Relaxed crystal structures

YBiO3 (R3c), relaxed in HSE06:
{"group": "R3c", "cell": {"a": 6.082, "c": 15.311}, "sites": [["Y", "6a", 0, 0, 0], ["Bi", "6a", 0, 0, 0.205], ["O", "18b", 0.0613, 0.2918, 0.1116]]}

ScAsTe (Pnma), relaxed in HSE06:
{"group": "Pnma", "cell": {"a": 7.225, "b": 3.909, "c": 9.425}, "sites": [["Sc", "4c", 0.2362, 0.25, 0.1601], ["As", "4c", 0.1015, 0.25, 0.4591], ["Te", "4c", 0.0797, 0.25, 0.8521]]}

BiScSe3 (P21/m), relaxed in HSE06:
{"group": "P2_1/m", "cell": {"a": 6.734, "b": 3.99, "c": 11.03, "beta": 104.15}, "sites": [["Bi", "2e", 0.1313, 0.25, 0.1588], ["Sc", "2e", 0.2629, 0.25, 0.5132], ["Se", "2e", 0.5189, 0.25, 0.3542], ["Se", "2e", 0.7315, 0.25, 0.9739], ["Se", "2e", 0.9586, 0.25, 0.6333]]}

BiScSe3 (Pnma), relaxed in HSE06:
{"group": "Pnma", "cell": {"a": 9.893, "b": 3.992, "c": 13.788}, "sites": [["Sc", "4c", 0.1537, 0.25, 0.0373], ["Bi", "4c", 0.0387, 0.25, 0.6501], ["Se", "4c", 0.1684, 0.25, 0.473], ["Se", "4c", 0.291, 0.25, 0.2094], ["Se", "4c", 0.4911, 0.25, 0.6148]]}

YPO4 (P21/c), relaxed in HSE06:
{"group": "P2_1/n", "cell": {"a": 6.597, "b": 6.778, "c": 6.297, "beta": 104.43}, "sites": [["Y", "4e", 0.2825, 0.151, 0.0905], ["P", "4e", 0.3022, 0.1596, 0.6119], ["O", "4e", 0.2535, 0.0015, 0.432], ["O", "4e", 0.3861, 0.3378, 0.5076], ["O", "4e", 0.4706, 0.0975, 0.8163], ["O", "4e", 0.1182, 0.2076, 0.7103]]}

La2N2S (C2/c), relaxed in HSE06:
{"group": "C2/c", "cell": {"a": 13.843, "b": 4.19, "c": 6.655, "beta": 101.48}, "sites": [["La", "8f", 0.1436, 0.2164, 0.1462], ["N", "8f", 0.2211, 0.3661, 0.5303], ["S", "4e", 0, 0.7255, 0.25]]}
